Relaxed point defects in CdLi4Si2Te3Se4 (C2)

Each is one defect in a periodic cell, named by the atoms that it adds and removes. Nearby atoms may have rearranged, and its site needn't be the most stable one. Unless it was free, the lattice is the bulk crystal's, which may come from another functional.

One Se vacancy (Cd4Li16Se15Si8Te12, charge +2), loosely relaxed in r2SCAN+rVV10:
55
Lattice="1.2318 6.0975 -9.1083 1.2318 -6.0975 -9.1083 -12.9774 0 -0.0868" pbc="T T T"
Li -1.856 0.005 -16.838
Si -5.44 -0.166 -15.664
Se -7.272 -1.279 -15.031
Li -9.049 0.246 -14.277
Te -11.077 -1.621 -13.752
Te -4.666 1.367 -13.726
Li -6.657 -2.764 -13.129
Li -6.651 3.321 -13.101
Li -0.096 0.059 -12.823
Se -2.093 -1.287 -12.427
Se -8.533 1.779 -12.441
Si -10.354 -3.159 -11.821
Si -3.905 -0.134 -11.767
Si -10.321 2.925 -11.798
Se 0.707 1.828 -11.268
Se 0.781 -4.397 -11.243
Se -5.737 -1.357 -11.249
Se -5.644 4.681 -11.228
Li -1.171 -2.912 -10.771
Li -7.681 0.135 -10.737
Li -1.259 3.301 -10.587
Te -3.139 -4.6 -9.953
Te -9.657 -1.599 -9.982
Te -9.567 4.486 -10.006
Te -3.112 1.391 -9.935
Cd -11.696 0.206 -9.301
Cd -5.319 -2.978 -9.177
Cd -5.262 3.024 -9.147
Te -7.374 -4.719 -8.405
Te -0.879 -1.617 -8.296
Te -7.413 1.415 -8.338
Te -0.857 4.668 -8.224
Li -9.166 -2.897 -7.602
Li -9.341 3.183 -7.59
Li -2.899 0.172 -7.49
Se -11.213 -4.462 -7.108
Se -4.828 -1.377 -7.08
Se -11.33 1.711 -7.14
Se -4.881 4.634 -7.036
Si 0.51 -2.728 -6.673
Si -6.651 -0.128 -6.515
Si -0.146 2.983 -6.491
Se -8.482 -1.263 -5.873
Se -2.002 1.874 -5.923
Li -10.275 0.392 -5.265
Li -3.913 3.293 -5.172
Li -4.292 -2.571 -4.995
Te -5.888 1.409 -4.583
Te 0.609 -1.553 -4.507
Li -1.499 0.411 -4.017
Se -3.235 -1.214 -3.253
Se -9.754 1.809 -3.302
Si -5.107 -0.11 -2.653
Li -8.832 0.109 -1.722
Cd -12.93 0.041 -0.242

One Se vacancy (Cd4Li16Se15Si8Te12, charge -2), loosely relaxed in r2SCAN+rVV10:
55
Lattice="1.2318 6.0975 -9.1083 1.2318 -6.0975 -9.1083 -12.9774 0 -0.0868" pbc="T T T"
Cd -10.034 0.322 -17.359
Li -1.443 0.163 -16.73
Se -3.485 -1.282 -16.249
Si -5.341 -0.103 -15.653
Se -0.541 1.831 -15.134
Se -7.063 -1.361 -14.981
Li -9.106 0.114 -14.728
Te -11.124 -1.64 -13.705
Te -4.598 1.461 -13.729
Li -0.205 0.31 -13.192
Li -6.743 3.301 -13.144
Li -6.627 -2.771 -12.995
Se -8.646 1.657 -12.777
Se -2.109 -1.236 -12.432
Si -10.36 2.915 -11.965
Si -3.902 -0.061 -11.768
Si -10.416 -3.159 -11.714
Se 0.79 1.65 -11.294
Se -5.747 -1.264 -11.186
Se 0.868 -4.433 -10.903
Li -7.824 0.213 -10.844
Li -1.101 -2.839 -10.715
Li -1.073 3.246 -10.715
Te -9.645 4.37 -10.092
Te -3.151 -4.621 -10.024
Te -3.139 1.546 -9.979
Te -9.64 -1.63 -9.853
Cd -5.307 3.164 -9.182
Cd -5.277 -2.987 -9.134
Cd 1.163 0.119 -9.133
Te -0.984 -1.476 -8.362
Te -7.429 1.489 -8.38
Te -7.437 -4.6 -8.286
Te -0.774 4.457 -8.301
Li -9.424 3.272 -7.626
Li -9.944 -3.228 -7.472
Li -2.857 0.273 -7.529
Se -4.813 -1.308 -7.082
Se -11.294 1.671 -7.052
Si 0.181 -3.14 -6.708
Si -6.699 -0.13 -6.581
Si -0.154 2.924 -6.45
Se -8.522 -1.296 -5.989
Se -1.942 1.76 -5.714
Li -3.678 -2.788 -5.303
Li -3.864 3.338 -5.254
Li -10.373 0.251 -5.151
Te -5.921 1.408 -4.641
Te 0.565 -1.56 -4.539
Li -1.353 0.333 -3.704
Se -3.327 -1.264 -3.317
Se -9.789 1.843 -3.289
Si -5.154 -0.117 -2.706
Se -7.021 -1.306 -2.165
Li -9.039 0.153 -1.591

One Se vacancy (Cd4Li16Se15Si8Te12, charge +1, atomic moments summing to 0.5 μB), loosely relaxed in r2SCAN+rVV10:
55
Lattice="1.2318 6.0975 -9.1083 1.2318 -6.0975 -9.1083 -12.9774 0 -0.0868" pbc="T T T"
Li -1.797 0.055 -16.822
Si -5.423 -0.141 -15.665
Se -7.237 -1.276 -15.019
Li -9.063 0.276 -14.348
Te -11.074 -1.636 -13.759
Te -4.658 1.391 -13.723
Li -6.659 -2.766 -13.111
Li -6.692 3.318 -13.088
Li -0.079 0.161 -12.944
Se -2.057 -1.233 -12.441
Se -8.571 1.778 -12.438
Si -10.364 -3.164 -11.81
Si -3.877 -0.099 -11.764
Si -10.372 2.95 -11.817
Se -5.706 -1.34 -11.252
Se 0.781 -4.404 -11.222
Se 0.705 1.779 -11.234
Li -7.677 0.15 -10.761
Li -1.142 -2.858 -10.749
Li -1.22 3.305 -10.62
Te -3.117 -4.588 -9.977
Te -9.654 -1.573 -10.002
Te -9.591 4.476 -9.992
Te -3.104 1.438 -9.932
Cd -11.662 -6 -9.229
Cd -5.278 -2.967 -9.172
Cd 1.167 0.088 -9.165
Cd -5.271 3.063 -9.159
Te -7.365 -4.674 -8.387
Te -7.413 1.439 -8.355
Te -0.92 -1.696 -8.261
Te -0.865 4.635 -8.231
Li -9.209 -2.828 -7.615
Li -9.358 3.191 -7.587
Li -2.805 0.149 -7.525
Se -11.11 -4.402 -7.142
Se -4.8 -1.323 -7.098
Se -11.334 1.689 -7.148
Se -4.847 4.676 -7.045
Si 0.072 -3.158 -6.489
Si -6.633 -0.093 -6.53
Si -0.145 2.961 -6.487
Se -8.439 -1.247 -5.872
Se -1.984 1.837 -5.882
Li -10.309 0.335 -5.27
Li -3.875 3.309 -5.175
Li -4.233 -2.581 -5.061
Te -12.333 -1.605 -4.632
Te -5.874 1.426 -4.587
Li -1.393 0.312 -4.005
Se -3.259 -1.221 -3.277
Se -9.768 1.801 -3.325
Si -5.112 -0.1 -2.659
Se -6.91 -1.375 -2.128
Li -8.888 0.126 -1.69

One Se vacancy (Cd4Li16Se15Si8Te12, charge -1, atomic moments summing to 0.5 μB), relaxed in r2SCAN+rVV10:
55
Lattice="1.2318 6.0975 -9.1083 1.2318 -6.0975 -9.1083 -12.9774 0 -0.0868" pbc="T T T"
Li -1.542 0.132 -16.698
Se -3.563 -1.317 -16.218
Si -5.399 -0.098 -15.648
Se -0.597 1.763 -15.077
Se -7.192 -1.284 -15.004
Li -9.186 0.227 -14.648
Te -4.609 1.449 -13.727
Te 1.838 -1.621 -13.6
Li -6.654 -2.762 -13.074
Li -0.212 0.306 -13.099
Li -6.718 3.296 -13.135
Se -8.639 1.702 -12.671
Se -2.1 -1.256 -12.426
Si -10.374 2.95 -11.897
Si -3.894 -0.078 -11.773
Si -10.39 -3.148 -11.727
Se -5.744 -1.29 -11.231
Se 0.774 1.696 -11.23
Se 0.838 -4.423 -10.997
Li -7.773 0.195 -10.832
Li -1.157 -2.869 -10.722
Li -1.112 3.276 -10.666
Te -3.177 -4.638 -9.994
Te -9.669 4.47 -10.046
Te -9.627 -1.612 -9.878
Te -3.113 1.483 -9.945
Cd -5.311 -2.983 -9.165
Cd -5.271 3.128 -9.182
Cd 1.186 0.116 -9.11
Cd -11.469 -5.607 -8.536
Te -7.407 1.465 -8.382
Te -7.467 -4.606 -8.306
Te -0.888 -1.593 -8.328
Te -0.724 4.564 -8.268
Li -9.366 3.238 -7.642
Li -9.715 -3.052 -7.473
Li -2.803 0.164 -7.521
Se -4.808 -1.353 -7.088
Se -11.275 1.695 -7.056
Si 0.132 -3.32 -6.672
Si -6.662 -0.135 -6.577
Si -0.119 2.957 -6.449
Se -8.498 -1.273 -5.951
Se -1.93 1.788 -5.797
Li -3.703 -2.792 -5.275
Li -10.362 0.265 -5.165
Li -3.857 3.331 -5.247
Te 0.612 -1.643 -4.612
Te -5.904 1.404 -4.638
Li -1.335 0.3 -3.826
Se -3.302 -1.259 -3.311
Se -9.783 1.834 -3.291
Si -5.141 -0.124 -2.701
Se -6.988 -1.342 -2.161
Li -8.976 0.143 -1.611

One Te vacancy (Cd4Li16Se16Si8Te11, charge +2), loosely relaxed in r2SCAN+rVV10:
55
Lattice="1.2318 6.0975 -9.1083 1.2318 -6.0975 -9.1083 -12.9774 0 -0.0868" pbc="T T T"
Li -1.659 0.102 -16.657
Se -3.589 -1.387 -16.175
Si -5.41 -0.136 -15.665
Se -0.768 1.982 -15.119
Se -7.234 -1.27 -15.021
Li -9.069 0.239 -14.334
Te 1.808 -1.623 -13.676
Te -4.661 1.406 -13.739
Li -6.686 -2.785 -13.125
Li -0.237 0.299 -13.142
Li -6.618 3.312 -13.074
Se -2.074 -1.223 -12.459
Se -8.554 1.796 -12.456
Si -10.427 -3.147 -11.822
Si -3.93 -0.127 -11.812
Si -10.312 3.009 -11.818
Se -5.734 -1.38 -11.263
Se 0.76 1.823 -11.334
Se 0.731 -4.368 -11.126
Li -1.321 -2.956 -10.911
Li -7.668 0.129 -10.758
Li -1.251 3.238 -10.7
Te -3.12 1.419 -9.998
Te -9.568 4.495 -9.96
Te -3.162 -4.627 -9.883
Te -9.654 -1.644 -9.946
Cd -11.244 0.508 -9.41
Cd -5.325 -2.977 -9.156
Cd -5.257 3.105 -9.167
Cd 1.195 6.044 -9.185
Te -7.418 -4.674 -8.371
Te -7.376 1.413 -8.347
Te -0.926 4.486 -8.292
Li -3.046 0.299 -7.576
Li -9.223 -2.868 -7.499
Li -9.307 3.161 -7.543
Se -11.269 -4.378 -7.173
Se -4.777 -1.395 -7.057
Se -11.318 1.658 -7.081
Si -6.586 -0.121 -6.514
Si -0.171 2.925 -6.49
Si 0.052 -3.448 -6.028
Se -1.961 1.737 -5.866
Se -8.399 -1.261 -5.849
Li -10.189 0.333 -5.279
Li -3.858 3.302 -5.217
Li -3.971 -2.692 -5.075
Te -12.294 -1.537 -4.661
Te -5.871 1.436 -4.586
Li -1.443 0.328 -3.9
Se -9.838 1.808 -3.32
Se -3.282 -1.205 -3.245
Si -5.126 -0.079 -2.64
Se -6.933 -1.343 -2.122
Li -8.874 0.178 -1.679

One Te vacancy (Cd4Li16Se16Si8Te11, charge -2), loosely relaxed in r2SCAN+rVV10:
55
Lattice="1.2318 6.0975 -9.1083 1.2318 -6.0975 -9.1083 -12.9774 0 -0.0868" pbc="T T T"
Cd -10.334 0.125 -18.094
Li -1.53 0.172 -16.607
Se -3.577 -1.354 -16.227
Si -5.397 -0.117 -15.635
Se -0.763 1.969 -15.09
Se -7.226 -1.219 -14.938
Li -9.061 0.506 -14.298
Te 1.843 -1.705 -13.675
Te -4.641 1.417 -13.714
Li -0.214 0.522 -13.143
Li -6.639 3.307 -13.123
Li -6.706 -2.792 -13.039
Se -2.05 -1.205 -12.491
Se -8.501 1.939 -12.34
Si -10.338 3.385 -12.029
Si -10.386 -3.258 -11.848
Si -3.884 -0.112 -11.792
Se 0.832 -4.603 -11.256
Se 0.869 1.864 -11.327
Se -5.693 -1.359 -11.19
Li -1.099 -2.978 -10.924
Li -7.736 0.169 -10.798
Li -1.132 3.182 -10.694
Te -9.677 -1.641 -10.059
Te -3.067 -4.662 -9.971
Te -3.193 1.504 -9.99
Te -9.576 4.444 -9.731
Cd 1.06 0.146 -9.331
Cd -5.371 3.126 -9.211
Cd -5.133 -2.97 -9.083
Te -0.943 -1.644 -8.586
Te -7.314 -4.602 -8.332
Te -7.451 1.443 -8.327
Te -0.834 4.448 -8.261
Li -2.739 0.126 -7.659
Li -9.374 -2.917 -7.638
Li -9.441 3.103 -7.384
Se -11.367 -4.243 -7.007
Se -4.783 -1.286 -7.027
Se -11.362 1.464 -7.035
Si -6.66 -0.102 -6.521
Si -0.136 2.829 -6.471
Si -0.133 -2.701 -6.293
Se -8.466 -1.295 -5.912
Se -1.965 1.682 -5.816
Li -3.832 3.31 -5.262
Li -3.873 -2.785 -5.201
Li -10.636 -0.125 -5.07
Te -5.881 1.444 -4.594
Li -1.191 -0.028 -4.091
Se -9.812 1.667 -3.404
Se -3.298 -1.293 -3.293
Si -5.101 -0.104 -2.671
Se -6.972 -1.296 -2.168
Li -9.018 0.123 -1.553

One Te vacancy (Cd4Li16Se16Si8Te11, charge +1, atomic moments summing to 0.5 μB), loosely relaxed in r2SCAN+rVV10:
55
Lattice="1.2318 6.0975 -9.1083 1.2318 -6.0975 -9.1083 -12.9774 0 -0.0868" pbc="T T T"
Li -1.629 0.092 -16.613
Se -3.586 -1.386 -16.16
Si -5.407 -0.134 -15.64
Se -7.222 -1.271 -14.981
Si 1.376 2.248 -14.821
Li -9.087 0.321 -14.456
Te 1.792 -1.603 -13.688
Te -4.667 1.405 -13.708
Li -0.338 0.439 -13.276
Li -6.683 -2.781 -13.084
Li -6.654 3.314 -13.079
Se -8.584 1.801 -12.468
Se -2.061 -1.204 -12.431
Si -10.34 3.063 -11.863
Si -10.451 -3.127 -11.832
Si -3.929 -0.128 -11.784
Se 0.737 1.843 -11.348
Se 0.725 -4.382 -11.167
Se -5.728 -1.383 -11.217
Li -1.305 -2.959 -10.886
Li -7.689 0.141 -10.789
Li -1.252 3.248 -10.706
Te -9.674 -1.613 -9.96
Te -3.131 1.434 -9.976
Te -3.143 -4.662 -9.886
Te -9.59 4.475 -9.935
Cd -11.248 0.558 -9.424
Cd -5.266 3.13 -9.172
Cd -5.275 -2.996 -9.115
Te -7.369 1.423 -8.358
Te -7.397 -4.664 -8.347
Te -0.922 4.478 -8.307
Li -2.984 0.261 -7.567
Li -9.257 -2.857 -7.513
Li -9.303 3.17 -7.521
Se -11.221 -4.37 -7.278
Se -11.307 1.659 -7.064
Se -4.769 -1.382 -7.026
Si -6.587 -0.106 -6.518
Si -0.166 2.933 -6.493
Se -2.02 -4.041 -6.212
Se -8.4 -1.243 -5.86
Se -1.954 1.739 -5.856
Li -10.246 0.29 -5.233
Li -3.84 3.31 -5.197
Li -3.893 -2.764 -5.095
Te -12.294 -1.588 -4.713
Te -5.874 1.448 -4.586
Li -1.38 0.258 -3.934
Se -3.298 -1.214 -3.269
Se -9.851 1.828 -3.32
Si -5.131 -0.079 -2.651
Se -6.958 -1.324 -2.13
Li -8.93 0.18 -1.65
Cd -0.014 -0.007 -0.029

One Te vacancy (Cd4Li16Se16Si8Te11, charge -1, atomic moments summing to 0.6 μB), loosely relaxed in r2SCAN+rVV10:
55
Lattice="1.2318 6.0975 -9.1083 1.2318 -6.0975 -9.1083 -12.9774 0 -0.0868" pbc="T T T"
Li -1.497 0.21 -16.611
Se -3.486 -1.318 -16.204
Si -5.352 -0.138 -15.662
Se -7.131 -1.37 -15.084
Se -0.676 1.772 -14.869
Li -8.981 0.202 -14.442
Te 1.843 -1.572 -13.672
Te -4.64 1.396 -13.707
Li -6.672 -2.772 -13.082
Li -6.709 3.293 -13.111
Li -0.303 0.207 -13.005
Se -8.611 1.778 -12.583
Se -2.144 -1.362 -12.327
Si -10.584 2.946 -12.301
Si -10.405 -3.101 -11.82
Si -3.929 -0.138 -11.755
Se 0.736 1.609 -11.252
Se 0.75 -4.325 -11.162
Se -5.792 -1.32 -11.209
Li -7.779 0.225 -10.833
Li -1.155 3.141 -10.731
Li -1.144 -2.781 -10.474
Te -9.71 4.445 -10.266
Te -9.638 -1.577 -9.984
Te -3.125 -4.636 -9.939
Te -3.148 1.428 -9.947
Cd -11.626 -6.037 -9.199
Cd -5.257 -2.967 -9.147
Cd 1.132 0.066 -9.117
Cd -5.249 3.13 -9.149
Te -7.361 -4.67 -8.363
Te -7.395 1.464 -8.377
Te -0.868 4.513 -8.343
Te -0.792 -1.63 -8.018
Li -9.383 3.299 -7.809
Li -9.347 -2.945 -7.6
Li -2.771 0.126 -7.546
Se -11.229 -4.481 -7.084
Se -4.803 -1.336 -7.05
Se -11.277 1.752 -7.136
Si -6.646 -0.1 -6.548
Si -0.119 2.992 -6.5
Si 0.081 -3.175 -6.016
Se -8.47 -1.265 -5.916
Se -1.959 1.843 -5.895
Li -10.245 0.421 -5.302
Li -3.8 -2.808 -5.208
Li -3.862 3.337 -5.218
Te -5.882 1.426 -4.599
Li -1.571 0.485 -3.878
Se -3.287 -1.263 -3.289
Se -9.814 1.825 -3.319
Si -5.112 -0.103 -2.656
Se -6.949 -1.34 -2.144
Li -8.986 0.123 -1.654

One Li vacancy (Cd4Li15Se16Si8Te12, charge -1), relaxed in r2SCAN+rVV10:
55
Lattice="1.2318 6.0975 -9.1083 1.2318 -6.0975 -9.1083 -12.9774 0 -0.0868" pbc="T T T"
Li -1.582 0.158 -16.659
Se -3.555 -1.335 -16.194
Si -5.399 -0.101 -15.663
Se -7.206 -1.269 -15
Se -0.713 1.784 -14.96
Li -9.074 0.349 -14.423
Te -11.092 -1.616 -13.75
Te -4.647 1.416 -13.701
Li -6.712 3.367 -13.198
Li -6.675 -2.771 -13.082
Li -0.163 0.268 -13.052
Se -2.081 -1.258 -12.398
Se -8.549 1.79 -12.422
Si -10.354 -3.157 -11.804
Si -3.907 -0.106 -11.766
Si -10.378 2.934 -11.804
Se 0.768 -4.395 -11.222
Se -5.732 -1.341 -11.215
Se 0.803 1.657 -11.156
Li -1.197 -2.895 -10.702
Li -7.771 0.101 -10.725
Li -1.157 3.203 -10.723
Te -3.138 1.475 -9.963
Te -9.628 4.517 -9.99
Te -3.187 -4.636 -9.947
Te -9.581 -1.763 -9.892
Cd -11.654 -0.02 -9.174
Cd -5.266 3.148 -9.179
Cd -11.711 -5.935 -9.138
Cd -5.351 -2.998 -9.099
Te -7.358 1.472 -8.367
Te -0.898 -1.59 -8.296
Te -0.85 4.512 -8.315
Te -7.505 -4.574 -8.228
Li -2.824 0.186 -7.557
Li -9.316 3.208 -7.593
Se -11.197 -4.262 -7.145
Se -4.773 -1.319 -7.07
Se -11.27 1.683 -7.103
Si -0.104 -3.179 -6.495
Si -6.646 -0.122 -6.546
Si -0.104 2.946 -6.487
Se -8.448 -1.32 -6.089
Se -1.946 1.816 -5.864
Li -10.272 0.21 -5.271
Li -3.848 -2.768 -5.211
Li -3.855 3.336 -5.215
Te -5.884 1.437 -4.612
Te 0.609 -1.634 -4.541
Li -1.412 0.277 -3.962
Se -9.785 1.763 -3.357
Se -3.318 -1.245 -3.283
Si -5.151 -0.094 -2.676
Se -6.99 -1.328 -2.162
Li -8.903 0.239 -1.554

One Cd vacancy (Cd3Li16Se16Si8Te12, charge -2), relaxed in r2SCAN+rVV10:
55
Lattice="1.2318 6.0975 -9.1083 1.2318 -6.0975 -9.1083 -12.9774 0 -0.0868" pbc="T T T"
Li -1.431 0.114 -16.675
Se -3.513 -1.297 -16.184
Si -5.376 -0.094 -15.656
Se -7.192 -1.253 -15.039
Se -0.776 1.845 -14.974
Li -9.182 0.317 -14.567
Te -11.1 -1.65 -13.764
Te -4.631 1.437 -13.704
Li -6.663 -2.723 -13.099
Li -0.154 0.257 -13.139
Li -6.708 3.323 -13.081
Se -8.568 1.707 -12.582
Se -2.064 -1.262 -12.384
Si -10.404 -3.177 -11.797
Si -3.867 -0.085 -11.756
Si -10.332 2.899 -11.824
Se -5.712 -1.302 -11.216
Se 0.803 1.618 -11.246
Se 0.928 -4.469 -11.015
Li -7.709 0.213 -10.773
Li -1.022 -2.935 -10.718
Li -1.04 3.261 -10.664
Te -3.119 -4.619 -9.958
Te -9.588 -1.577 -9.99
Te -3.107 1.522 -9.964
Te -9.771 4.476 -10.042
Cd -11.738 0.064 -9.188
Cd -5.253 -2.978 -9.146
Cd -5.253 3.163 -9.147
Te -7.393 -4.621 -8.345
Te -0.926 -1.571 -8.31
Te -7.405 1.522 -8.342
Te -0.72 4.49 -8.281
Li -9.466 3.264 -7.652
Li -9.486 -2.934 -7.583
Li -2.806 0.219 -7.534
Se -11.443 -4.459 -7.299
Se -4.801 -1.297 -7.084
Se -11.306 1.628 -7.052
Si -0.111 -3.174 -6.508
Si -6.65 -0.083 -6.547
Si -0.174 2.911 -6.49
Se -8.453 -1.262 -5.918
Se -1.946 1.724 -5.735
Li -3.854 -2.724 -5.207
Li -10.365 0.252 -5.166
Li -3.811 3.326 -5.222
Te -5.886 1.439 -4.598
Te 0.586 -1.653 -4.534
Li -1.336 0.322 -3.756
Se -3.32 -1.248 -3.27
Se -9.742 1.845 -3.335
Si -5.135 -0.092 -2.649
Se -6.993 -1.3 -2.116
Li -9.073 0.117 -1.639

One Cd vacancy (Cd3Li16Se16Si8Te12, charge -1, atomic moments summing to 0.6 μB), relaxed in r2SCAN+rVV10:
55
Lattice="1.2318 6.0975 -9.1083 1.2318 -6.0975 -9.1083 -12.9774 0 -0.0868" pbc="T T T"
Li -1.318 0.082 -16.779
Se -3.467 -1.293 -16.197
Si -5.326 -0.08 -15.647
Se -7.157 -1.22 -15.013
Se -0.768 1.779 -15.015
Li -9.066 0.433 -14.421
Te -11.006 -1.637 -13.802
Te -4.622 1.454 -13.691
Li -0.157 0.18 -13.205
Li -6.684 -2.742 -13.083
Li -6.674 3.365 -13.107
Se -2.065 -1.265 -12.363
Se -8.595 1.899 -12.38
Si -10.41 -3.201 -11.821
Si -3.87 -0.081 -11.758
Si -10.514 2.913 -11.764
Se 0.71 1.53 -11.264
Se -5.711 -1.303 -11.224
Se 0.872 -4.459 -11.099
Li -7.715 0.189 -10.777
Li -1.148 3.191 -10.769
Li -1.052 -2.929 -10.7
Te -3.136 -4.621 -9.973
Te -9.591 -1.606 -10.02
Te -3.125 1.497 -9.935
Te -10.157 4.506 -9.854
Cd -11.736 0.013 -9.186
Cd -5.251 -2.962 -9.145
Cd -5.25 3.167 -9.149
Te -0.35 4.499 -8.464
Te -7.382 1.494 -8.374
Te -7.376 -4.621 -8.329
Te -0.919 -1.598 -8.282
Li -9.461 -2.93 -7.604
Li -9.357 3.198 -7.554
Li -2.798 0.196 -7.532
Se -11.385 -4.458 -7.211
Se -4.798 -1.297 -7.076
Se -11.21 1.544 -7.033
Si -0.107 -3.205 -6.489
Si -6.644 -0.078 -6.546
Si 0.008 2.923 -6.542
Se -8.45 -1.265 -5.943
Se -1.914 1.909 -5.931
Li -3.833 -2.746 -5.224
Li -3.84 3.364 -5.2
Li -10.365 0.171 -5.099
Te -5.896 1.458 -4.608
Te 0.486 -1.649 -4.496
Li -1.45 0.44 -3.891
Se -3.358 -1.214 -3.298
Se -9.753 1.785 -3.3
Si -5.187 -0.079 -2.658
Se -7.042 -1.295 -2.104
Li -9.187 0.093 -1.536

One Si vacancy (Cd4Li16Se16Si7Te12, charge -4), relaxed in r2SCAN+rVV10:
55
Lattice="1.2318 6.0975 -9.1083 1.2318 -6.0975 -9.1083 -12.9774 0 -0.0868" pbc="T T T"
Li -1.589 -0.039 -16.75
Si -5.421 -0.197 -15.549
Se -7.17 -1.42 -14.88
Li -8.981 0.299 -14.39
Te -11.125 -1.582 -13.774
Te -4.833 1.381 -13.607
Li -0.325 0.782 -13.54
Li -6.8 3.394 -13.132
Li -6.623 -2.731 -12.819
Se -2.007 -1.06 -12.495
Se -8.53 1.798 -12.367
Si -10.372 3.077 -11.944
Si -10.409 -3.147 -11.836
Si -3.91 -0.132 -11.726
Se 0.798 1.736 -11.366
Se 0.764 -4.382 -11.187
Se -5.509 -1.479 -10.953
Li -7.565 0.036 -10.805
Li -1.127 3.235 -10.789
Li -1.098 -2.632 -10.706
Te -2.929 -4.711 -10.099
Te -9.65 -1.577 -10.029
Te -3.161 1.569 -9.996
Te -9.576 4.476 -9.961
Cd 0.934 0.057 -9.286
Cd -5.36 3.13 -9.219
Cd -11.539 -5.89 -9.045
Te -7.492 1.468 -8.41
Te -0.796 4.456 -8.356
Te -0.877 -1.654 -8.281
Te -7.228 -4.628 -8.223
Cd -4.585 -3.623 -8.066
Li -2.643 0.176 -7.673
Li -9.536 -2.98 -7.596
Li -9.404 3.231 -7.567
Se -11.291 1.659 -7.157
Se -4.839 4.653 -7.056
Se -11.287 -4.52 -6.975
Se -4.783 -1.119 -7.027
Si -6.675 -0.022 -6.55
Si -0.093 2.93 -6.495
Se -2.62 -4.148 -6.351
Se -8.491 -1.205 -5.964
Se -1.926 1.794 -5.834
Li -4.131 -2.743 -5.16
Li -10.51 0.21 -5.202
Li -3.795 3.336 -5.143
Te 0.623 -1.74 -4.704
Te -5.927 1.505 -4.592
Li -1.192 0.183 -3.987
Se -3.284 -1.264 -3.405
Se -9.802 1.793 -3.36
Si -5.082 -0.099 -2.745
Se -6.967 -1.282 -2.186
Li -8.941 0.228 -1.582

One Si vacancy (Cd4Li16Se16Si7Te12, charge -3, atomic moments summing to 0.6 μB), loosely relaxed in r2SCAN+rVV10:
55
Lattice="1.2318 6.0975 -9.1083 1.2318 -6.0975 -9.1083 -12.9774 0 -0.0868" pbc="T T T"
Li -1.555 0.012 -16.773
Se -3.567 -1.413 -16.136
Si -5.395 -0.173 -15.553
Se -7.191 -1.337 -14.895
Li -9.048 0.419 -14.51
Te -11.102 -1.608 -13.797
Li -0.247 0.852 -13.561
Te -4.755 1.402 -13.617
Li -6.799 3.368 -13.126
Li -6.628 -2.687 -12.853
Se -1.945 -1.005 -12.521
Se -8.544 1.761 -12.397
Si -10.391 2.992 -11.884
Si -10.387 -3.137 -11.835
Si -3.854 -0.096 -11.714
Se 0.797 1.636 -11.27
Se 0.809 -4.393 -11.184
Se -5.467 -1.454 -10.986
Li -1.124 -2.763 -10.86
Li -7.554 0.054 -10.792
Li -1.079 3.232 -10.775
Te -2.949 -4.761 -10.139
Te -9.635 -1.594 -10
Te -3.113 1.575 -9.957
Te -9.584 4.446 -9.944
Cd -5.313 3.123 -9.17
Cd 1.028 -0.075 -9.145
Cd -11.492 -5.911 -9.018
Te -1.141 -1.656 -8.411
Te -7.472 1.502 -8.395
Te -7.205 -4.629 -8.256
Te -0.777 4.451 -8.337
Cd -4.594 -3.518 -8.23
Li -9.456 -3.027 -7.598
Li -2.787 0.244 -7.557
Li -9.426 3.198 -7.523
Se -11.416 -4.356 -7.069
Se -11.328 1.584 -7.108
Se -4.843 -1.12 -7.016
Se -2.485 -3.976 -6.497
Si -6.734 -0.016 -6.536
Si -0.115 2.909 -6.485
Se -8.534 -1.22 -5.954
Se -1.939 1.79 -5.775
Li -4.101 -2.726 -5.221
Li -10.537 0.166 -5.119
Li -3.812 3.339 -5.11
Te 0.571 -1.769 -4.588
Te -5.948 1.475 -4.573
Li -1.224 0.178 -3.933
Se -3.287 -1.31 -3.42
Se -9.779 1.811 -3.352
Si -5.095 -0.158 -2.764
Se -6.962 -1.333 -2.166
Li -8.944 0.193 -1.597

One interstitial Se atom (Cd4Li16Se17Si8Te12, charge -2), loosely relaxed in r2SCAN+rVV10:
57
Lattice="1.2318 6.0975 -9.1083 1.2318 -6.0975 -9.1083 -12.9774 0 -0.0868" pbc="T T T"
Se 0.796 0.426 -16.432
Li -1.67 0.437 -16.327
Se -3.56 -1.305 -16.201
Si -5.429 -0.112 -15.677
Se -7.287 -1.214 -15.054
Se -1.051 2.207 -14.525
Li -9.087 0.49 -14.397
Te 1.853 -1.699 -13.856
Te -4.748 1.392 -13.725
Li -0.197 0.243 -13.27
Li -6.764 -2.781 -13.175
Li -6.693 3.401 -13.138
Se -2.088 -1.337 -12.522
Se -8.5 1.9 -12.332
Si -10.364 -3.144 -11.963
Si -3.934 -0.221 -11.875
Si -10.419 2.942 -11.76
Se -5.776 -1.434 -11.296
Li -1.161 2.932 -11.268
Se 0.866 1.485 -11.237
Se 0.846 -4.31 -11.09
Li -7.576 0.237 -10.756
Li -1.197 -2.865 -10.737
Te -9.56 -1.513 -10.219
Te -3.104 1.348 -10.095
Te -3.132 -4.614 -9.868
Te -9.78 4.476 -9.84
Cd -5.11 3.155 -9.22
Cd -5.205 -2.912 -9.13
Cd 1.193 -0.122 -9.09
Cd -11.293 -5.514 -8.931
Te -1.285 3.701 -8.492
Te -7.324 -4.63 -8.419
Te -7.335 1.59 -8.364
Te -0.92 -1.75 -8.261
Li -8.924 -2.535 -7.824
Li -2.671 0.22 -7.549
Li -9.446 3.136 -7.515
Se -4.76 -1.171 -7.126
Se -11.305 1.5 -7.105
Se -10.772 -3.795 -6.955
Si -0.254 2.652 -6.551
Si -0.182 -3.513 -6.518
Si -6.561 0.069 -6.528
Se -8.338 -1.139 -5.922
Se -1.879 1.473 -5.539
Li -3.693 3.224 -5.364
Li -10.43 0.112 -5.208
Li -4.225 -2.52 -5.136
Te -5.859 1.575 -4.567
Te 0.554 -1.686 -4.442
Li -1.319 0.108 -3.579
Se -9.794 1.715 -3.4
Se -3.457 -1.168 -3.252
Si -5.214 0.018 -2.592
Se -7.023 -1.282 -2.128
Li -9.086 0.09 -1.626
